Relaxed point defects in CuGaTeSe (I212121)

Each is one defect in a periodic cell, named by the atoms that it adds and removes. Nearby atoms may have rearranged, and its site needn't be the most stable one. Unless it was free, the lattice is the bulk crystal's, which may come from another functional.

V in place of one Ga atom (Cu12Ga11Se12Te12V, atomic moments summing to 1.8 μB), loosely relaxed in r2SCAN+rVV10:
48
Lattice="-2.8944 -8.724 -5.7419 2.8944 -8.724 5.7419 -11.5778 0 0" pbc="T T T"
Se -13.027 -8.733 -5.732
Cu -8.681 -7.267 -4.495
Ga -11.593 -10.187 -4.374
Ga -5.78 -10.164 -4.369
Cu -2.878 -7.25 -4.448
Te -1.565 -11.65 -2.869
Te -7.319 -11.622 -2.864
Te -10.009 -8.744 -2.91
Te -4.246 -8.698 -2.859
Te -7.357 -5.807 -2.896
Te -1.531 -5.81 -2.847
Ga -11.584 -13.087 -1.359
Ga -5.771 -13.09 -1.362
Ga -11.535 -7.298 -1.394
Ga -5.818 -7.238 -1.376
Cu -8.686 -10.176 -1.285
Cu -2.889 -10.157 -1.277
Cu -8.693 -4.357 -1.285
Cu -2.92 -4.371 -1.258
Se -7.243 -14.531 -0.01
Se -1.447 -14.532 0.006
Se -10.114 -11.655 -0.008
Se -4.34 -11.633 0.006
Se -1.349 -8.783 -0.034
Se -7.233 -8.718 -0.007
Se -10.123 -5.835 -0.009
Se -4.395 -5.804 0.009
Se -7.252 -2.901 -0.001
Se -1.448 -2.909 0.017
Se -4.324 -0.009 -0.005
V -2.88 -7.321 1.215
Cu 0.048 -10.228 1.311
Cu -5.774 -10.148 1.302
Cu -0.005 -4.401 1.294
Cu -5.809 -4.315 1.298
Ga -8.668 -13.084 1.373
Ga -2.896 -13.082 1.365
Ga -8.675 -7.276 1.357
Te -7.136 -11.611 2.874
Te -1.362 -11.635 2.889
Te -4.413 -8.703 2.878
Te 1.361 -8.72 2.877
Te -1.39 -5.855 2.859
Te -7.145 -5.811 2.868
Ga -8.692 -10.181 4.392
Ga -2.91 -10.165 4.395
Cu -5.812 -7.27 4.468
Cu 0.008 -7.252 4.462

V in place of one Ga atom (Cu12Ga11Se12Te12V, charge -2, atomic moments summing to 3.1 μB), loosely relaxed in r2SCAN+rVV10:
48
Lattice="-2.8944 -8.724 -5.7419 2.8944 -8.724 5.7419 -11.5778 0 0" pbc="T T T"
Cu -8.655 -7.288 -4.494
Ga -5.799 -10.179 -4.372
Ga -11.629 -10.149 -4.371
Cu -2.9 -7.233 -4.412
Te -7.303 -11.653 -2.853
Te -1.561 -11.649 -2.872
Te -10.005 -8.744 -2.91
Te -7.356 -5.802 -2.905
Te -4.277 -8.701 -2.842
Te -1.514 -5.835 -2.792
Ga -5.712 -13.131 -1.367
Ga -11.59 -13.087 -1.336
Cu -8.652 -10.172 -1.303
Cu -2.875 -10.137 -1.272
Ga -11.548 -7.358 -1.333
Ga -5.82 -7.194 -1.339
Cu -8.709 -4.357 -1.299
Cu -2.929 -4.404 -1.227
Se -10.137 -17.394 0.013
Se -7.213 -14.572 -0.017
Se -1.459 -14.533 0.024
Se -10.065 -11.681 -0.027
Se -4.35 -11.595 0.007
Se -1.258 -8.915 -0.009
Se -7.244 -8.716 -0.001
Se -10.126 -5.831 -0.003
Se -4.524 -5.687 0.03
Se -7.321 -2.856 -0.014
Se -1.453 -2.918 0.02
V -2.84 -7.267 0.993
Cu -5.774 -10.123 1.337
Cu -0.023 -4.404 1.314
Cu -5.931 -4.241 1.324
Ga -8.661 -13.15 1.357
Ga -2.911 -13.053 1.351
Cu 0.132 -10.307 1.351
Ga -8.687 -7.275 1.359
Te -4.339 -8.647 2.808
Te -1.4 -5.888 2.83
Te -1.361 -11.655 2.898
Te -7.165 -11.612 2.865
Te 1.375 -8.735 2.897
Te -7.165 -5.814 2.888
Ga -8.672 -10.176 4.431
Ga -2.94 -10.143 4.355
Cu -5.756 -7.295 4.421
Cu 0.008 -7.233 4.444
Se -1.416 -8.737 5.72

V in place of one Ga atom (Cu12Ga11Se12Te12V, charge -1, atomic moments summing to 2.5 μB), loosely relaxed in r2SCAN+rVV10:
48
Lattice="-2.8944 -8.724 -5.7419 2.8944 -8.724 5.7419 -11.5778 0 0" pbc="T T T"
Se -13.043 -8.715 -5.727
Cu -8.662 -7.282 -4.513
Ga -11.616 -10.17 -4.366
Ga -5.775 -10.166 -4.363
Cu -2.89 -7.244 -4.43
Te -7.311 -11.617 -2.858
Te -1.572 -11.637 -2.859
Te -9.998 -8.746 -2.918
Te -7.368 -5.801 -2.914
Te -4.26 -8.685 -2.829
Te -1.514 -5.828 -2.821
Ga -5.74 -13.114 -1.398
Ga -11.531 -7.351 -1.363
Ga -5.832 -7.191 -1.357
Ga -11.602 -13.09 -1.347
Cu -8.677 -10.169 -1.282
Cu -8.708 -4.361 -1.291
Cu -2.869 -10.115 -1.245
Cu -2.927 -4.401 -1.234
Se -7.228 -14.555 -0.023
Se -1.462 -14.535 0.017
Se -10.061 -11.714 -0.015
Se -4.342 -11.627 -0.006
Se -1.242 -8.874 0.015
Se -7.237 -8.707 -0.003
Se -10.125 -5.841 -0.004
Se -4.523 -5.696 0.03
Se -7.301 -2.858 -0.019
Se -1.44 -2.914 0.022
V -2.896 -7.304 1.031
Cu 0.155 -10.302 1.338
Cu -5.757 -10.131 1.313
Cu -0.011 -4.411 1.324
Cu -5.91 -4.238 1.333
Ga -8.632 -13.132 1.381
Ga -2.899 -13.06 1.363
Ga -8.679 -7.275 1.365
Te -4.376 -8.668 2.843
Te -1.421 -5.889 2.825
Te -7.138 -11.602 2.866
Te -1.348 -11.648 2.891
Te 1.368 -8.723 2.896
Te -7.162 -5.809 2.888
Ga -8.686 -10.182 4.403
Ga -2.929 -10.15 4.352
Cu -5.797 -7.297 4.445
Cu -0.013 -7.229 4.442
Se -1.416 -8.748 5.724

V in place of one Ga atom (Cu12Ga11Se12Te12V, charge +1, atomic moments summing to 0.9 μB), loosely relaxed in r2SCAN+rVV10:
48
Lattice="-2.8944 -8.724 -5.7419 2.8944 -8.724 5.7419 -11.5778 0 0" pbc="T T T"
Cu -8.699 -7.27 -4.472
Cu -2.859 -7.245 -4.451
Ga -11.605 -10.198 -4.381
Ga -5.769 -10.152 -4.379
Te -1.578 -11.651 -2.857
Te -7.315 -11.616 -2.879
Te -10.032 -8.752 -2.902
Te -4.231 -8.698 -2.866
Te -7.354 -5.813 -2.889
Te -1.529 -5.791 -2.853
Ga -11.582 -13.094 -1.368
Ga -5.786 -13.077 -1.356
Ga -11.534 -7.266 -1.391
Ga -5.82 -7.258 -1.383
Cu -8.689 -10.178 -1.296
Cu -2.891 -10.152 -1.267
Cu -8.683 -4.355 -1.286
Cu -2.923 -4.379 -1.245
Se -4.337 -17.438 0
Se -7.242 -14.537 -0.006
Se -1.443 -14.541 0.004
Se -10.122 -11.647 -0.018
Se -4.341 -11.634 0.006
Se -1.371 -8.752 -0.021
Se -7.236 -8.728 -0.012
Se -10.114 -5.824 -0.007
Se -4.373 -5.838 0.017
Se -7.246 -2.91 0
Se -1.446 -2.911 0.014
Se -10.133 -0.015 -0.001
Cu 0.031 -10.232 1.306
Cu -5.773 -10.143 1.291
V -2.879 -7.322 1.25
Cu -0.001 -4.403 1.291
Cu -5.793 -4.321 1.29
Ga -8.664 -13.056 1.364
Ga -2.899 -13.092 1.362
Ga -8.677 -7.283 1.35
Te -7.116 -11.603 2.874
Te -1.361 -11.649 2.888
Te -4.403 -8.698 2.885
Te 1.352 -8.723 2.869
Te -1.403 -5.857 2.867
Te -7.14 -5.816 2.855
Ga -8.694 -10.185 4.38
Ga -2.894 -10.179 4.405
Cu -5.817 -7.259 4.475
Cu 0.009 -7.259 4.468

Ni in place of one Ga atom (Cu12Ga11NiSe12Te12, charge -1, atomic moments summing to 1.7 μB), loosely relaxed in r2SCAN+rVV10:
48
Lattice="-2.8944 -8.724 -5.7419 2.8944 -8.724 5.7419 -11.5778 0 0" pbc="T T T"
Cu -8.684 -7.288 -4.471
Ga -11.594 -10.188 -4.373
Ga -5.79 -10.167 -4.374
Cu -2.877 -7.256 -4.441
Te -7.321 -11.631 -2.868
Te -1.565 -11.644 -2.853
Te -10.053 -8.732 -2.868
Te -4.253 -8.705 -2.853
Te -7.338 -5.82 -2.889
Te -1.529 -5.807 -2.838
Ga -11.577 -13.091 -1.351
Ga -5.742 -13.135 -1.42
Cu -8.68 -10.177 -1.287
Ga -11.617 -7.335 -1.312
Ga -5.77 -7.203 -1.335
Cu -8.695 -4.372 -1.28
Cu -2.939 -4.359 -1.258
Cu -2.86 -10.134 -1.248
Se -7.23 -14.546 -0.013
Se -1.451 -14.54 0.005
Se -10.096 -11.672 0.007
Se -4.343 -11.646 -0.02
Se -7.226 -8.71 -0.007
Se -10.136 -5.843 0.002
Se -4.368 -5.802 0.045
Se -7.261 -2.885 -0.013
Se -1.44 -2.914 0.02
Se -1.416 -8.75 0.087
Ni -2.916 -7.275 1.179
Cu 0.054 -10.204 1.287
Cu -5.738 -10.135 1.309
Cu -0.022 -4.416 1.334
Cu -5.81 -4.327 1.265
Ga -8.642 -13.108 1.379
Ga -2.898 -13.071 1.36
Ga -8.674 -7.277 1.363
Te -4.344 -8.634 2.79
Te -1.448 -5.934 2.785
Te -7.113 -11.608 2.869
Te -1.364 -11.625 2.878
Te 1.369 -8.726 2.892
Te -7.141 -5.809 2.871
Ga -2.946 -10.132 4.338
Ga -8.675 -10.185 4.393
Cu -5.766 -7.299 4.421
Cu -0.025 -7.22 4.43
Se -7.227 -8.724 5.74
Se -1.438 -8.738 5.729

Ni in place of one Ga atom (Cu12Ga11NiSe12Te12, charge +1, atomic moments summing to 1.7 μB), relaxed in r2SCAN+rVV10:
48
Lattice="-2.8944 -8.724 -5.7419 2.8944 -8.724 5.7419 -11.5778 0 0" pbc="T T T"
Cu -8.687 -7.272 -4.459
Cu -2.87 -7.252 -4.455
Ga -11.591 -10.185 -4.373
Ga -5.786 -10.152 -4.366
Te -1.574 -11.663 -2.862
Te -7.324 -11.636 -2.873
Te -10.046 -8.731 -2.872
Te -4.227 -8.707 -2.863
Te -7.334 -5.825 -2.861
Te -1.543 -5.794 -2.849
Ga -11.573 -13.085 -1.353
Ga -5.754 -13.116 -1.395
Cu -8.681 -10.176 -1.296
Cu -2.872 -10.162 -1.267
Ga -11.617 -7.308 -1.335
Ga -5.745 -7.211 -1.326
Cu -8.7 -4.368 -1.271
Cu -2.942 -4.373 -1.248
Se -4.338 -17.441 -0.002
Se -7.235 -14.548 -0.011
Se -1.453 -14.54 -0.007
Se -10.115 -11.636 -0.003
Se -4.339 -11.641 -0.008
Se -7.214 -8.721 -0.014
Se -1.451 -8.749 0.041
Se -10.146 -5.838 0
Se -7.247 -2.901 -0.007
Se -1.45 -2.918 0.022
Se -4.294 -5.844 0.083
Ni -2.89 -7.322 1.237
Cu -5.771 -4.351 1.249
Cu 0.009 -10.191 1.288
Cu -5.735 -10.139 1.308
Ga -8.669 -7.279 1.348
Cu -0.029 -4.423 1.319
Ga -8.652 -13.074 1.365
Ga -2.9 -13.083 1.367
Te -4.366 -8.634 2.803
Te -1.463 -5.932 2.777
Te -7.125 -5.811 2.848
Te -7.107 -11.603 2.875
Te -1.363 -11.63 2.888
Te 1.349 -8.718 2.872
Ga -8.689 -10.173 4.388
Ga -2.93 -10.128 4.37
Cu -5.783 -7.292 4.429
Cu -0.03 -7.229 4.429
Se -7.222 -8.721 5.737

Ni in place of one Ga atom (Cu12Ga11NiSe12Te12, charge +3), relaxed in r2SCAN+rVV10:
48
Lattice="-2.8944 -8.724 -5.7419 2.8944 -8.724 5.7419 -11.5778 0 0" pbc="T T T"
Se -13.015 -8.722 -5.735
Se -7.222 -8.713 -5.72
Cu -8.687 -7.272 -4.458
Cu -2.878 -7.247 -4.464
Ga -11.586 -10.188 -4.372
Ga -5.779 -10.158 -4.337
Te -7.324 -11.657 -2.863
Te -10.047 -8.731 -2.873
Te -4.215 -8.7 -2.853
Te -7.339 -5.828 -2.855
Te -1.538 -5.79 -2.856
Te -1.593 -11.654 -2.84
Ga -5.776 -13.132 -1.353
Ga -11.588 -13.085 -1.334
Cu -8.685 -10.177 -1.302
Ga -11.598 -7.285 -1.329
Ga -5.753 -7.212 -1.323
Cu -8.687 -4.359 -1.268
Cu -2.878 -10.143 -1.238
Cu -2.938 -4.407 -1.23
Se -7.254 -14.572 -0.002
Se -1.47 -14.532 0.011
Se -10.124 -11.625 -0.009
Se -4.339 -11.625 0.01
Se -7.224 -8.718 -0.016
Se -10.14 -5.811 0.004
Se -7.24 -2.908 0.004
Se -1.462 -2.946 0.041
Se -1.443 -8.737 0.065
Se -4.278 -5.854 0.109
Ni -2.884 -7.333 1.245
Cu 0.012 -10.192 1.301
Cu -5.759 -10.11 1.303
Ga -8.676 -7.269 1.349
Cu -5.773 -4.365 1.262
Cu -0.042 -4.446 1.347
Ga -8.648 -13.051 1.361
Ga -2.908 -13.073 1.39
Te -4.339 -8.617 2.79
Te -1.477 -5.984 2.776
Te -7.101 -11.591 2.893
Te -1.347 -11.635 2.909
Te 1.348 -8.722 2.87
Te -7.135 -5.812 2.855
Ga -8.7 -10.184 4.418
Ga -2.916 -10.121 4.412
Cu -5.804 -7.308 4.421
Cu -0.008 -7.249 4.446

Ni in place of one Ga atom (Cu12Ga11NiSe12Te12, charge -3), loosely relaxed in r2SCAN+rVV10:
48
Lattice="-2.8944 -8.724 -5.7419 2.8944 -8.724 5.7419 -11.5778 0 0" pbc="T T T"
Se -13.046 -8.74 -5.728
Cu -8.642 -7.266 -4.52
Ga -11.571 -10.195 -4.377
Ga -5.807 -10.172 -4.377
Cu -2.907 -7.262 -4.435
Te -7.3 -11.666 -2.853
Te -1.549 -11.639 -2.872
Te -10.001 -8.719 -2.916
Te -7.319 -5.814 -2.909
Te -4.279 -8.712 -2.843
Te -1.536 -5.83 -2.828
Ga -11.574 -13.088 -1.362
Ga -5.655 -13.135 -1.396
Cu -8.662 -10.168 -1.304
Cu -2.85 -10.136 -1.265
Ga -11.628 -7.409 -1.31
Ga -5.729 -7.143 -1.28
Cu -8.707 -4.394 -1.292
Cu -2.971 -4.37 -1.265
Se -7.238 -14.542 -0.026
Se -1.455 -14.52 0.008
Se -10.099 -11.656 -0.004
Se -4.339 -11.574 0.022
Se -7.235 -8.696 0
Se -10.158 -5.86 -0.008
Se -7.265 -2.96 0.026
Se -1.452 -2.921 0.002
Se -1.504 -8.69 0.08
Se -4.247 -5.863 0.107
Cu -0.001 -10.162 1.22
Ni -2.855 -7.252 1.292
Cu -5.75 -4.398 1.255
Cu -0.034 -4.39 1.332
Ga -8.672 -13.139 1.371
Ga -2.896 -13.031 1.359
Cu -5.755 -10.095 1.36
Ga -8.691 -7.269 1.36
Te -4.327 -8.589 2.779
Te -1.435 -5.918 2.776
Te -7.14 -11.627 2.863
Te -1.361 -11.594 2.872
Te 1.339 -8.728 2.872
Te -7.133 -5.83 2.885
Ga -3.037 -10.145 4.32
Ga -8.695 -10.189 4.384
Cu -5.76 -7.334 4.432
Cu -0.033 -7.21 4.425
Se -1.445 -8.765 5.691

Ni in place of one Ga atom (Cu12Ga11NiSe12Te12, charge -2, atomic moments summing to 0.9 μB), loosely relaxed in r2SCAN+rVV10:
48
Lattice="-2.8944 -8.724 -5.7419 2.8944 -8.724 5.7419 -11.5778 0 0" pbc="T T T"
Cu -8.669 -7.279 -4.479
Ga -11.588 -10.189 -4.38
Ga -5.786 -10.177 -4.367
Cu -2.879 -7.251 -4.434
Te -7.306 -11.652 -2.862
Te -1.553 -11.669 -2.89
Te -10.032 -8.736 -2.886
Te -4.253 -8.709 -2.851
Te -7.331 -5.808 -2.899
Te -1.521 -5.811 -2.83
Ga -11.568 -13.087 -1.356
Ga -5.693 -13.118 -1.386
Cu -8.657 -10.172 -1.293
Cu -2.843 -10.164 -1.287
Ga -11.623 -7.378 -1.317
Ga -5.745 -7.174 -1.326
Cu -8.701 -4.372 -1.284
Cu -2.958 -4.393 -1.237
Se -10.128 -17.445 -0.001
Se -7.229 -14.534 -0.007
Se -1.439 -14.517 0.02
Se -10.094 -11.656 0.003
Se -4.332 -11.595 0.011
Se -7.218 -8.697 -0.007
Se -10.142 -5.862 -0.015
Se -7.253 -2.891 -0.015
Se -1.44 -2.924 0.013
Se -4.327 -0.026 -0.008
Se -1.473 -8.728 0.052
Se -4.337 -5.85 0.092
Cu 0.016 -10.178 1.25
Cu -5.729 -10.096 1.343
Ni -2.841 -7.215 1.26
Cu -0.036 -4.439 1.323
Cu -5.798 -4.344 1.251
Ga -8.647 -13.108 1.378
Ga -2.891 -13.041 1.366
Ga -8.676 -7.273 1.36
Te -4.318 -8.587 2.788
Te -1.418 -5.92 2.85
Te -7.117 -11.599 2.865
Te -1.346 -11.616 2.889
Te 1.353 -8.726 2.877
Te -7.135 -5.814 2.875
Ga -2.959 -10.118 4.323
Ga -8.686 -10.181 4.391
Cu -5.753 -7.304 4.426
Cu 0.001 -7.236 4.463

Ni in place of one Ga atom (Cu12Ga11NiSe12Te12, atomic moments summing to 2.6 μB), loosely relaxed in r2SCAN+rVV10:
48
Lattice="-2.8944 -8.724 -5.7419 2.8944 -8.724 5.7419 -11.5778 0 0" pbc="T T T"
Cu -8.677 -7.272 -4.47
Cu -2.88 -7.254 -4.452
Ga -11.586 -10.19 -4.373
Ga -5.793 -10.16 -4.368
Te -1.567 -11.652 -2.862
Te -7.319 -11.638 -2.865
Te -10.039 -8.727 -2.881
Te -4.241 -8.709 -2.86
Te -7.326 -5.821 -2.872
Te -1.538 -5.8 -2.851
Ga -11.576 -13.087 -1.359
Ga -5.746 -13.123 -1.387
Cu -8.681 -10.172 -1.295
Cu -2.869 -10.152 -1.263
Ga -11.597 -7.306 -1.341
Ga -5.747 -7.209 -1.325
Cu -8.692 -4.367 -1.282
Cu -2.944 -4.378 -1.25
Se -7.237 -14.548 -0.012
Se -1.452 -14.535 -0.004
Se -10.116 -11.644 -0.004
Se -4.34 -11.635 -0.001
Se -7.222 -8.71 -0.015
Se -1.426 -8.733 0.027
Se -10.136 -5.832 -0.001
Se -7.243 -2.903 -0.005
Se -1.455 -2.916 0.02
Se -10.129 -0.01 0.002
Se -4.303 -5.844 0.083
Ni -2.882 -7.325 1.245
Cu 0.014 -10.191 1.287
Cu -5.758 -10.137 1.308
Cu -5.776 -4.35 1.262
Cu -0.026 -4.414 1.323
Ga -8.658 -13.086 1.368
Ga -2.896 -13.077 1.365
Ga -8.675 -7.275 1.351
Te -4.37 -8.644 2.807
Te -1.456 -5.913 2.784
Te -7.122 -11.61 2.873
Te -1.362 -11.628 2.887
Te 1.354 -8.716 2.873
Te -7.133 -5.815 2.859
Ga -8.697 -10.184 4.39
Ga -2.939 -10.133 4.362
Cu -5.787 -7.301 4.432
Cu -0.024 -7.223 4.426
Se -1.44 -8.726 5.73

Ni in place of one Ga atom (Cu12Ga11NiSe12Te12, charge +2, atomic moments summing to 0.9 μB), relaxed in r2SCAN+rVV10:
48
Lattice="-2.8944 -8.724 -5.7419 2.8944 -8.724 5.7419 -11.5778 0 0" pbc="T T T"
Cu -8.69 -7.271 -4.464
Cu -2.865 -7.246 -4.454
Ga -11.589 -10.185 -4.376
Ga -5.781 -10.144 -4.372
Te -1.584 -11.666 -2.856
Te -7.326 -11.636 -2.886
Te -10.045 -8.726 -2.875
Te -4.219 -8.705 -2.866
Te -7.344 -5.825 -2.866
Te -1.539 -5.782 -2.853
Ga -5.788 -13.128 -1.385
Ga -11.577 -13.088 -1.349
Cu -8.678 -10.179 -1.308
Cu -2.868 -10.151 -1.261
Ga -11.602 -7.287 -1.345
Ga -5.756 -7.214 -1.345
Cu -8.688 -4.356 -1.269
Cu -2.957 -4.384 -1.256
Se -4.328 -17.42 -0.004
Se -7.259 -14.56 -0.009
Se -1.455 -14.547 -0.008
Se -10.124 -11.623 -0.014
Se -4.343 -11.635 -0.016
Se -7.224 -8.711 -0.027
Se -1.436 -8.737 0.032
Se -10.142 -5.82 -0.003
Se -7.236 -2.891 -0.014
Se -1.463 -2.925 0.015
Se -4.291 -5.864 0.072
Ni -2.897 -7.341 1.225
Cu -5.759 -4.358 1.233
Cu 0.007 -10.185 1.286
Cu -5.751 -10.116 1.284
Ga -8.673 -7.271 1.345
Cu -0.04 -4.428 1.314
Ga -2.908 -13.086 1.358
Ga -8.654 -13.05 1.361
Te -4.362 -8.611 2.796
Te -1.49 -5.956 2.76
Te -7.123 -5.803 2.834
Te -7.092 -11.592 2.878
Te -1.366 -11.627 2.88
Te 1.35 -8.719 2.869
Ga -8.692 -10.174 4.391
Ga -2.912 -10.107 4.38
Cu -5.806 -7.296 4.419
Cu -0.031 -7.213 4.412
Se -7.228 -8.721 5.74

Pd in place of one Ga atom (Cu12Ga11PdSe12Te12, charge -1, atomic moments summing to 1.6 μB), loosely relaxed in r2SCAN+rVV10:
48
Lattice="-2.8944 -8.724 -5.7419 2.8944 -8.724 5.7419 -11.5778 0 0" pbc="T T T"
Se -13.042 -8.715 -5.714
Cu -8.658 -7.286 -4.514
Ga -11.597 -10.17 -4.365
Ga -5.783 -10.168 -4.363
Cu -2.89 -7.247 -4.41
Te -1.563 -11.652 -2.859
Te -7.315 -11.638 -2.87
Te -10.006 -8.734 -2.907
Te -7.361 -5.808 -2.917
Te -4.263 -8.698 -2.828
Te -1.522 -5.817 -2.812
Ga -5.736 -13.13 -1.411
Ga -11.587 -13.091 -1.334
Cu -8.657 -10.17 -1.295
Cu -2.858 -10.139 -1.255
Ga -11.575 -7.363 -1.334
Ga -5.794 -7.164 -1.337
Cu -8.707 -4.381 -1.282
Cu -2.945 -4.341 -1.268
Se -7.229 -14.557 -0.021
Se -1.456 -14.532 0.03
Se -10.051 -11.702 -0.012
Se -4.352 -11.621 -0.012
Se -1.286 -8.875 0.016
Se -7.224 -8.698 -0.005
Se -10.14 -5.85 0.004
Se -4.472 -5.686 0.004
Se -7.298 -2.875 -0.012
Se -1.442 -2.919 0.024
Pd -2.901 -7.306 1.081
Cu 0.145 -10.256 1.29
Cu -5.76 -10.134 1.321
Cu -0.021 -4.418 1.336
Cu -5.882 -4.286 1.293
Ga -8.634 -13.137 1.385
Ga -2.906 -13.047 1.365
Ga -8.678 -7.281 1.365
Te -4.393 -8.647 2.834
Te -1.42 -5.925 2.818
Te -7.131 -11.611 2.879
Te -1.36 -11.601 2.866
Te 1.368 -8.727 2.9
Te -7.156 -5.809 2.884
Ga -2.955 -10.138 4.346
Ga -8.681 -10.182 4.408
Cu -5.801 -7.302 4.447
Cu -0.008 -7.216 4.448
Se -1.422 -8.753 5.719

Pd in place of one Ga atom (Cu12Ga11PdSe12Te12, charge +1), loosely relaxed in r2SCAN+rVV10:
48
Lattice="-2.8944 -8.724 -5.7419 2.8944 -8.724 5.7419 -11.5778 0 0" pbc="T T T"
Se -13.023 -8.705 -5.715
Cu -8.687 -7.301 -4.478
Ga -11.602 -10.17 -4.353
Ga -5.764 -10.152 -4.357
Cu -2.868 -7.235 -4.414
Te -7.325 -11.622 -2.881
Te -10.03 -8.745 -2.866
Te -7.381 -5.823 -2.893
Te -1.593 -11.651 -2.821
Te -4.238 -8.685 -2.828
Te -1.529 -5.799 -2.801
Ga -5.786 -13.138 -1.42
Ga -11.585 -13.091 -1.314
Cu -8.667 -10.189 -1.282
Ga -11.578 -7.324 -1.323
Ga -5.805 -7.189 -1.339
Cu -8.697 -4.376 -1.251
Cu -2.856 -10.108 -1.219
Cu -2.937 -4.325 -1.248
Se -7.236 -14.563 -0.007
Se -1.463 -14.55 0.026
Se -10.063 -11.691 0.01
Se -4.356 -11.639 -0.026
Se -7.223 -8.714 0
Se -10.138 -5.836 0.027
Se -4.444 -5.714 0.006
Se -7.29 -2.866 -0.004
Se -1.434 -2.92 0.039
Se -4.318 -0.007 0.003
Se -1.283 -8.874 0.061
Pd -2.928 -7.362 1.107
Cu 0.141 -10.256 1.324
Cu -5.747 -10.138 1.314
Cu -5.85 -4.298 1.266
Ga -8.629 -13.118 1.398
Ga -2.926 -13.072 1.373
Ga -8.669 -7.287 1.371
Cu -0.032 -4.431 1.351
Te -4.404 -8.637 2.846
Te -1.444 -5.982 2.79
Te -7.1 -11.61 2.896
Te -1.372 -11.614 2.875
Te 1.381 -8.73 2.918
Te -7.149 -5.79 2.863
Ga -8.664 -10.179 4.415
Ga -2.928 -10.126 4.379
Cu -5.822 -7.276 4.447
Cu -0.02 -7.219 4.442

Pd in place of one Ga atom (Cu12Ga11PdSe12Te12, charge +3), loosely relaxed in r2SCAN+rVV10:
48
Lattice="-2.8944 -8.724 -5.7419 2.8944 -8.724 5.7419 -11.5778 0 0" pbc="T T T"
Se -13.033 -8.726 -5.726
Se -7.209 -8.727 -5.726
Cu -8.681 -7.282 -4.488
Cu -2.888 -7.245 -4.462
Ga -11.594 -10.189 -4.378
Ga -5.773 -10.167 -4.334
Te -7.32 -11.667 -2.865
Te -1.601 -11.662 -2.855
Te -10.018 -8.749 -2.905
Te -7.358 -5.824 -2.887
Te -1.537 -5.8 -2.855
Te -4.226 -8.695 -2.849
Ga -5.775 -13.128 -1.351
Ga -11.56 -7.295 -1.371
Ga -11.599 -13.086 -1.338
Cu -8.671 -10.178 -1.311
Cu -2.873 -10.148 -1.258
Ga -5.786 -7.208 -1.35
Cu -8.699 -4.369 -1.284
Cu -2.943 -4.385 -1.262
Se -7.252 -14.581 -0.016
Se -1.473 -14.531 0.016
Se -10.094 -11.65 -0.03
Se -4.346 -11.614 -0.001
Se -1.321 -8.848 -0.024
Se -7.227 -8.72 -0.019
Se -10.139 -5.82 -0.009
Se -4.377 -5.752 0.034
Se -7.267 -2.916 -0.007
Se -1.464 -2.946 0.031
Pd -2.886 -7.363 1.194
Cu 0.087 -10.231 1.299
Cu -5.777 -10.13 1.303
Ga -8.68 -7.275 1.341
Cu -0.039 -4.445 1.327
Cu -5.823 -4.341 1.276
Ga -8.646 -13.082 1.355
Ga -2.92 -13.065 1.375
Te -4.41 -8.678 2.849
Te -1.426 -5.943 2.813
Te -7.121 -11.607 2.884
Te -1.348 -11.623 2.882
Te 1.354 -8.722 2.878
Te -7.151 -5.817 2.864
Ga -8.705 -10.191 4.41
Ga -2.91 -10.142 4.424
Cu -5.83 -7.311 4.44
Cu 0 -7.252 4.454

Pd in place of one Ga atom (Cu12Ga11PdSe12Te12, charge -3), loosely relaxed in r2SCAN+rVV10:
48
Lattice="-2.8944 -8.724 -5.7419 2.8944 -8.724 5.7419 -11.5778 0 0" pbc="T T T"
Se -13.069 -8.723 -5.69
Cu -8.624 -7.269 -4.548
Ga -11.578 -10.175 -4.362
Ga -5.799 -10.167 -4.354
Cu -2.901 -7.249 -4.37
Te -1.528 -11.67 -2.897
Te -9.97 -8.716 -2.937
Te -7.348 -5.793 -2.936
Te -7.292 -11.669 -2.846
Te -4.283 -8.706 -2.808
Te -1.52 -5.815 -2.79
Ga -5.649 -13.1 -1.351
Ga -11.566 -13.086 -1.343
Cu -8.641 -10.156 -1.306
Cu -2.857 -10.198 -1.303
Ga -11.592 -7.412 -1.337
Ga -5.784 -7.131 -1.311
Cu -8.729 -4.392 -1.294
Cu -2.971 -4.321 -1.284
Se -7.229 -14.54 -0.022
Se -10.046 -11.683 -0.012
Se -1.352 -8.848 -0.045
Se -7.231 -8.686 0.009
Se -10.154 -5.876 -0.01
Se -4.419 -5.72 0.005
Se -7.304 -2.947 0.03
Se -1.455 -2.919 0.025
Se -1.42 -14.5 0.067
Se -4.344 -11.543 0.06
Cu 0.112 -10.205 1.232
Pd -2.759 -7.161 1.152
Cu -0.02 -4.413 1.307
Cu -5.846 -4.342 1.315
Ga -8.64 -13.146 1.395
Ga -2.889 -13.009 1.375
Cu -5.749 -10.049 1.396
Ga -8.686 -7.268 1.374
Te -4.323 -8.582 2.84
Te -7.141 -11.594 2.879
Te -1.355 -11.553 2.859
Te 1.349 -8.717 2.897
Te -7.139 -5.846 2.918
Te -1.339 -5.846 2.91
Ga -3.037 -10.15 4.346
Ga -8.698 -10.18 4.418
Cu -5.781 -7.353 4.471
Cu 0.03 -7.212 4.501
Se -1.422 -8.776 5.701
